Relaxed structures: F-43m BP(110) on Pn-3m SiC2N4(110)

4 cells of BP(110) on 1 of SiC2N4(110), with [1-10] along [001]; the film is strained by +3.7% and +3.7% in the plane and −0.9% along its normal. The learned potential PET-MAD placed the film on the substrate, for up to three pairs of terminations. DFT then relaxed up to 6 Å on each side of the interface, with the rest of the substrate held and the rest of the film rigid, and the same atoms of each slab alone.

The interface (56 B, 16 C, 32 N, 56 P and 8 Si atoms), relaxed in r2SCAN+rVV10:
168
Lattice="6.6394 0 0 0 9.3895 0 0 0 53.76" pbc="T T F"
N 1.835 4.974 6.74
C 1.459 5.056 7.856
N 1.134 5.14 9.081
N 4.663 1.501 9.963
C 5.068 2.673 10.079
N 5.552 3.739 10.149
N 5.458 6.465 10.101
Si 6.593 5.148 10.185
C 4.734 7.362 10.316
N 3.877 8.237 10.56
Si 3.689 0.442 10.714
N 2.428 1.002 11.615
N 0.525 5.235 11.775
C 1.696 0.453 12.439
C 1.457 4.982 12.501
N 0.966 0 13.247
N 2.354 4.695 13.247
Si 0 0 14.613
N 5.674 1.366 14.613
C 4.98 2.347 14.613
N 4.286 3.329 14.613
Si 3.32 4.695 14.613
N 4.286 6.061 14.613
C 4.98 7.042 14.613
N 5.674 8.024 14.613
N 0.966 0 15.979
N 2.354 4.695 15.979
C 1.66 0 16.961
C 1.66 4.695 16.961
N 2.354 0 17.942
N 0.966 4.695 17.942
Si 3.32 0 19.308
N 4.286 1.366 19.308
C 4.98 2.347 19.308
N 5.674 3.329 19.308
Si 0 4.695 19.308
N 5.674 6.061 19.308
C 4.98 7.042 19.308
N 4.286 8.024 19.308
N 2.259 0.049 20.617
N 0.954 4.697 20.71
C 1.097 9.112 20.724
N 6.567 8.815 20.858
C 1.333 4.461 21.828
Si 5.945 8.553 22.438
N 5.233 7.028 22.556
N 4.781 0.35 22.766
C 4.348 1.463 22.915
N 3.884 2.574 23.017
N 1.704 4.258 22.968
C 4.676 6.146 23.158
N 0.706 8.684 23.385
Si 3.142 3.879 23.798
N 4.146 5.245 23.768
C 0.951 0.289 24.058
N 1.232 1.261 24.689
P 6.137 3.2 25.874
B 1.143 2.005 25.954
P 2.83 3.158 25.974
P 2.783 7.836 25.977
P 6.076 7.822 26.021
B 4.544 2.245 26.31
B 1.116 6.919 26.375
B 4.428 6.904 26.408
P 4.466 0.795 27.546
P 1.116 5.446 27.548
P 1.148 0.836 27.555
B 6.103 4.315 27.554
B 2.789 4.358 27.56
P 4.454 5.436 27.572
B 2.787 9.08 27.558
B 6.131 9.091 27.564
P 2.785 3.155 29.142
P 6.117 3.158 29.148
B 1.134 6.72 29.14
B 4.455 6.72 29.145
P 2.796 7.879 29.137
P 6.118 7.883 29.141
B 1.132 2 29.15
B 4.454 2.019 29.154
P 1.135 0.819 30.738
P 4.452 0.814 30.735
B 2.793 4.357 30.725
B 6.114 4.352 30.733
P 1.133 5.518 30.727
P 4.455 5.518 30.73
B 2.792 9.044 30.739
B 6.115 9.046 30.742
B 1.133 2.009 32.326
B 4.453 2.009 32.326
P 2.793 3.169 32.326
P 6.113 3.169 32.326
B 1.133 6.704 32.326
B 4.453 6.704 32.326
P 2.793 7.864 32.326
P 6.113 7.864 32.326
P 1.133 0.822 33.912
P 4.453 0.822 33.912
B 2.793 4.356 33.912
B 6.113 4.356 33.912
P 1.133 5.516 33.912
P 4.453 5.516 33.912
B 2.793 9.051 33.912
B 6.113 9.051 33.912
B 1.133 2.009 35.498
B 4.453 2.009 35.498
P 2.793 3.169 35.498
P 6.113 3.169 35.498
B 1.133 6.704 35.498
B 4.453 6.704 35.498
P 2.793 7.864 35.498
P 6.113 7.864 35.498
P 1.133 0.822 37.084
P 4.453 0.822 37.084
B 2.793 4.356 37.084
B 6.113 4.356 37.084
P 1.133 5.516 37.084
P 4.453 5.516 37.084
B 2.793 9.051 37.084
B 6.113 9.051 37.084
B 1.133 2.009 38.669
B 4.453 2.009 38.669
P 2.793 3.169 38.669
P 6.113 3.169 38.669
B 1.133 6.704 38.669
B 4.453 6.704 38.669
P 2.793 7.864 38.669
P 6.113 7.864 38.669
P 1.133 0.822 40.255
P 4.453 0.822 40.255
B 2.793 4.356 40.255
B 6.113 4.356 40.255
P 1.133 5.516 40.255
P 4.453 5.516 40.255
B 2.793 9.051 40.255
B 6.113 9.051 40.255
B 1.133 2.009 41.841
B 4.453 2.009 41.841
P 2.793 3.169 41.841
P 6.113 3.169 41.841
B 1.133 6.704 41.841
B 4.453 6.704 41.841
P 2.793 7.864 41.841
P 6.113 7.864 41.841
P 1.135 0.826 43.426
P 4.455 0.826 43.426
B 2.796 4.362 43.426
B 6.115 4.362 43.426
P 1.135 5.521 43.426
P 4.455 5.521 43.426
B 2.796 9.057 43.426
B 6.115 9.057 43.426
B 1.136 2.003 45.026
B 4.456 2.003 45.026
P 2.795 3.113 45.023
P 6.115 3.113 45.023
B 1.136 6.697 45.026
B 4.456 6.697 45.026
P 2.795 7.808 45.023
P 6.115 7.808 45.023
B 2.798 4.572 46.23
B 6.117 4.572 46.23
B 2.798 9.267 46.23
B 6.117 9.267 46.23
P 1.138 0.81 46.664
P 4.458 0.81 46.664
P 1.138 5.505 46.664
P 4.458 5.505 46.664

The strained slab of F-43m BP(110) alone (56 B and 56 P atoms), relaxed in r2SCAN+rVV10:
112
Lattice="6.6394 0 0 0 9.3895 0 0 0 34.56" pbc="T T F"
P 0.592 2.671 6.912
P 3.911 2.672 6.911
P 0.594 7.367 6.909
P 3.914 7.369 6.91
B 2.252 1.743 7.349
B 5.571 1.745 7.35
B 2.254 6.441 7.348
B 5.573 6.439 7.346
P 2.253 0.275 8.541
P 5.572 0.275 8.54
B 0.593 3.864 8.546
B 3.914 3.865 8.545
P 2.253 4.971 8.538
P 5.573 4.971 8.538
B 0.593 8.559 8.544
B 3.912 8.558 8.546
B 2.251 1.527 10.139
B 5.57 1.527 10.137
P 0.591 2.68 10.134
P 3.911 2.681 10.133
B 2.252 6.221 10.136
B 5.572 6.221 10.135
P 0.593 7.375 10.132
P 3.912 7.374 10.133
P 2.252 0.328 11.722
P 5.572 0.328 11.722
B 0.591 3.861 11.725
B 3.911 3.861 11.725
P 2.251 5.024 11.721
P 5.571 5.024 11.721
B 0.592 8.554 11.724
B 3.912 8.555 11.725
B 2.251 1.52 13.316
B 5.571 1.52 13.316
P 0.591 2.68 13.316
P 3.911 2.68 13.316
B 2.251 6.215 13.316
B 5.571 6.215 13.316
P 0.591 7.375 13.316
P 3.911 7.375 13.316
P 2.251 0.332 14.902
P 5.571 0.332 14.902
B 0.591 3.867 14.902
B 3.911 3.867 14.902
P 2.251 5.027 14.902
P 5.571 5.027 14.902
B 0.591 8.562 14.902
B 3.911 8.562 14.902
B 2.251 1.52 16.487
B 5.571 1.52 16.487
P 0.591 2.68 16.487
P 3.911 2.68 16.487
B 2.251 6.215 16.487
B 5.571 6.215 16.487
P 0.591 7.375 16.487
P 3.911 7.375 16.487
P 2.251 0.332 18.073
P 5.571 0.332 18.073
B 0.591 3.867 18.073
B 3.911 3.867 18.073
P 2.251 5.027 18.073
P 5.571 5.027 18.073
B 0.591 8.562 18.073
B 3.911 8.562 18.073
B 2.251 1.52 19.659
B 5.571 1.52 19.659
P 0.591 2.68 19.659
P 3.911 2.68 19.659
B 2.251 6.215 19.659
B 5.571 6.215 19.659
P 0.591 7.375 19.659
P 3.911 7.375 19.659
P 2.251 0.332 21.245
P 5.571 0.332 21.245
B 0.591 3.867 21.245
B 3.911 3.867 21.245
P 2.251 5.027 21.245
P 5.571 5.027 21.245
B 0.591 8.562 21.245
B 3.911 8.562 21.245
B 2.251 1.52 22.831
B 5.571 1.52 22.831
P 0.591 2.68 22.831
P 3.911 2.68 22.831
B 2.251 6.215 22.831
B 5.571 6.215 22.831
P 0.591 7.375 22.831
P 3.911 7.375 22.831
P 2.253 0.337 24.416
P 5.572 0.337 24.416
B 0.594 3.873 24.416
B 3.913 3.873 24.416
P 2.253 5.032 24.416
P 5.572 5.032 24.416
B 0.594 8.568 24.416
B 3.913 8.568 24.416
B 2.254 1.514 26.016
B 5.574 1.514 26.016
P 0.593 2.624 26.013
P 3.913 2.624 26.013
B 2.254 6.208 26.016
B 5.574 6.208 26.016
P 0.593 7.319 26.013
P 3.913 7.319 26.013
B 0.596 4.083 27.22
B 3.916 4.083 27.22
B 0.596 8.778 27.22
B 3.916 8.778 27.22
P 2.256 0.321 27.654
P 5.576 0.321 27.654
P 2.256 5.016 27.654
P 5.576 5.016 27.654
